Relaxed surfaces of MgHfZr4N6 (P-3m1)

Miller indices refer to the conventional cell with roughly a = 3.2 Å, c = 15.8 Å. A slab's termination, or an adsorbate's site, needn't be the most stable one. Unless it was free, the lattice is the bulk crystal's, which may come from another functional.

A (10-14) slab (4 Hf, 4 Mg, 24 N and 16 Zr atoms), relaxed in RPBE:
48
Lattice="3.2501 0 0 0 19.4648 0 0 0 21.9546" pbc="T T F"
N 0 19.425 7.443
N 0 3.265 7.525
N 0 6.399 7.46
N 0 9.724 7.499
N 0 12.86 7.513
Hf 1.625 4.856 7.647
Zr 1.625 11.421 7.638
Mg 1.625 14.505 7.627
N 0 16.251 7.57
Zr 1.625 17.773 7.62
Zr 1.625 1.559 7.661
Zr 1.625 8.092 7.659
N 1.625 4.813 9.735
N 1.625 17.76 9.737
N 1.625 1.637 9.822
N 1.625 8.147 9.841
Zr 0 9.711 9.845
N 1.625 11.32 9.758
Mg 0 12.946 9.842
N 1.625 14.559 9.848
Zr 0 16.109 9.85
Zr 0 19.432 9.821
Hf 0 3.204 9.898
Zr 0 6.529 9.878
Hf 1.625 1.609 12.056
N 0 3.175 12.133
Zr 1.625 4.845 12.133
Zr 1.625 8.168 12.105
N 0 9.718 12.107
Mg 1.625 11.331 12.113
Zr 1.625 14.566 12.109
N 0 16.13 12.114
Zr 1.625 17.748 12.077
N 0 0 12.219
N 0 6.518 12.218
N 0 12.957 12.197
Zr 0 3.253 14.293
Zr 0 6.505 14.335
Mg 0 9.772 14.328
Zr 0 12.856 14.317
Zr 0 16.185 14.296
Hf 0 19.421 14.308
N 1.625 1.547 14.43
N 1.625 8.026 14.385
N 1.625 11.418 14.442
N 1.625 4.853 14.511
N 1.625 14.553 14.456
N 1.625 17.878 14.495

A (10-14) slab with H added as an adsorbate (1 H, 8 Hf, 8 Mg, 48 N and 32 Zr atoms), relaxed in RPBE with the first 48 atoms held:
97
Lattice="6.5002 0 0 0 19.4648 0 0 0 21.9546" pbc="T T F"
N 0 6.399 6.21
N 3.25 6.399 6.21
N 0 9.724 6.249
N 3.25 9.724 6.249
N 0 19.425 6.193
N 3.25 19.425 6.193
N 0 3.265 6.275
N 3.25 3.265 6.275
N 0 12.86 6.263
N 3.25 12.86 6.263
N 0 16.251 6.32
N 3.25 16.251 6.32
Zr 1.625 1.559 6.411
Zr 4.875 1.559 6.411
Hf 1.625 4.856 6.397
Hf 4.875 4.856 6.397
Zr 1.625 8.092 6.409
Zr 4.875 8.092 6.409
Zr 1.625 11.421 6.388
Zr 4.875 11.421 6.388
Mg 1.625 14.505 6.377
Mg 4.875 14.505 6.377
Zr 1.625 17.773 6.37
Zr 4.875 17.773 6.37
N 1.625 4.813 8.485
N 4.875 4.813 8.485
N 1.625 11.32 8.508
N 4.875 11.32 8.508
N 1.625 17.76 8.487
N 4.875 17.76 8.487
N 1.625 1.637 8.572
N 4.875 1.637 8.572
Hf 0 3.204 8.648
Hf 3.25 3.204 8.648
Zr 0 6.529 8.628
Zr 3.25 6.529 8.628
N 1.625 8.147 8.591
N 4.875 8.147 8.591
Zr 0 9.711 8.595
Zr 3.25 9.711 8.595
Mg 0 12.946 8.592
Mg 3.25 12.946 8.592
N 1.625 14.559 8.598
N 4.875 14.559 8.598
Zr 0 16.109 8.6
Zr 3.25 16.109 8.6
Zr 0 19.432 8.571
Zr 3.25 19.432 8.571
Hf 1.602 1.576 10.822
Hf 4.899 1.576 10.822
Zr 1.602 17.773 10.831
Zr 4.899 17.773 10.831
N 0 0.001 10.942
N 0 3.172 10.897
N 3.25 3.161 10.893
Zr 1.627 4.839 10.873
Zr 4.873 4.839 10.873
Zr 1.626 8.166 10.856
Zr 4.874 8.166 10.856
N 0 9.716 10.855
N 3.25 9.717 10.856
Mg 1.625 11.334 10.863
Mg 4.875 11.334 10.863
N 0 12.964 10.945
N 3.25 12.965 10.944
Zr 1.623 14.57 10.86
Zr 4.877 14.57 10.86
N 0 16.143 10.875
N 3.25 16.154 10.882
N 0 6.512 10.968
N 3.25 6.514 10.966
N 3.25 19.46 10.974
Zr 3.25 3.25 13.039
Zr 3.25 16.186 13.049
N 1.641 1.555 13.136
N 4.859 1.555 13.136
Zr 0 3.244 13.057
Zr 0 6.5 13.084
Zr 3.25 6.5 13.083
N 1.625 8.023 13.131
N 4.875 8.023 13.131
Mg 0 9.772 13.077
Mg 3.25 9.773 13.078
Zr 0 12.856 13.068
Zr 3.25 12.858 13.065
Zr 0 16.189 13.058
Hf 3.25 19.428 13.072
N 1.625 11.418 13.187
N 4.876 11.418 13.187
N 1.627 14.553 13.204
N 4.874 14.552 13.204
N 1.632 17.866 13.209
N 4.868 17.866 13.21
N 1.623 4.85 13.252
N 4.877 4.85 13.252
Hf 0 19.416 13.321
H 0.002 0.086 15.239

A (10-14) slab with H added as an adsorbate (1 H, 8 Hf, 8 Mg, 48 N and 32 Zr atoms), relaxed in RPBE with the first 48 atoms held:
97
Lattice="6.5002 0 0 0 19.4648 0 0 0 21.9546" pbc="T T F"
N 0 6.399 6.21
N 3.25 6.399 6.21
N 0 9.724 6.249
N 3.25 9.724 6.249
N 0 19.425 6.193
N 3.25 19.425 6.193
N 0 3.265 6.275
N 3.25 3.265 6.275
N 0 12.86 6.263
N 3.25 12.86 6.263
N 0 16.251 6.32
N 3.25 16.251 6.32
Zr 1.625 1.559 6.411
Zr 4.875 1.559 6.411
Hf 1.625 4.856 6.397
Hf 4.875 4.856 6.397
Zr 1.625 8.092 6.409
Zr 4.875 8.092 6.409
Zr 1.625 11.421 6.388
Zr 4.875 11.421 6.388
Mg 1.625 14.505 6.377
Mg 4.875 14.505 6.377
Zr 1.625 17.773 6.37
Zr 4.875 17.773 6.37
N 1.625 4.813 8.485
N 4.875 4.813 8.485
N 1.625 11.32 8.508
N 4.875 11.32 8.508
N 1.625 17.76 8.487
N 4.875 17.76 8.487
N 1.625 1.637 8.572
N 4.875 1.637 8.572
Hf 0 3.204 8.648
Hf 3.25 3.204 8.648
Zr 0 6.529 8.628
Zr 3.25 6.529 8.628
N 1.625 8.147 8.591
N 4.875 8.147 8.591
Zr 0 9.711 8.595
Zr 3.25 9.711 8.595
Mg 0 12.946 8.592
Mg 3.25 12.946 8.592
N 1.625 14.559 8.598
N 4.875 14.559 8.598
Zr 0 16.109 8.6
Zr 3.25 16.109 8.6
Zr 0 19.432 8.571
Zr 3.25 19.432 8.571
Hf 1.611 1.632 10.819
Hf 4.89 1.632 10.819
Zr 1.625 17.752 10.822
Zr 4.876 17.752 10.822
N 0 3.188 10.915
N 3.25 3.182 10.907
Zr 1.611 4.828 10.876
Zr 4.889 4.828 10.876
Zr 1.624 8.16 10.853
Zr 4.877 8.16 10.853
N 0 9.714 10.858
N 3.25 9.714 10.856
Mg 1.625 11.329 10.864
Mg 4.875 11.329 10.864
N 0 12.96 10.948
N 3.25 12.96 10.949
Zr 1.626 14.566 10.86
Zr 4.874 14.566 10.86
N 0 16.136 10.869
N 3.25 16.137 10.865
N 0 0.007 10.969
N 3.25 0.008 10.961
N 0 6.505 10.974
N 3.25 6.501 10.975
Zr 0 16.192 13.049
Zr 3.25 16.193 13.047
Hf 3.25 19.426 13.046
N 1.638 1.535 13.139
N 4.862 1.535 13.139
Zr 3.25 3.245 13.07
Zr 0 6.5 13.094
Zr 3.25 6.503 13.082
N 1.626 8.025 13.133
N 4.874 8.025 13.133
Mg 0 9.769 13.079
Mg 3.25 9.768 13.079
Zr 0 12.855 13.07
Zr 3.25 12.853 13.071
Hf 0 19.429 13.064
N 1.629 4.857 13.22
N 4.872 4.857 13.22
N 1.625 11.419 13.191
N 4.875 11.419 13.191
N 1.624 14.552 13.203
N 4.876 14.552 13.203
N 1.623 17.873 13.238
N 4.877 17.873 13.238
Zr 0 3.245 13.292
H 0 3.098 15.239
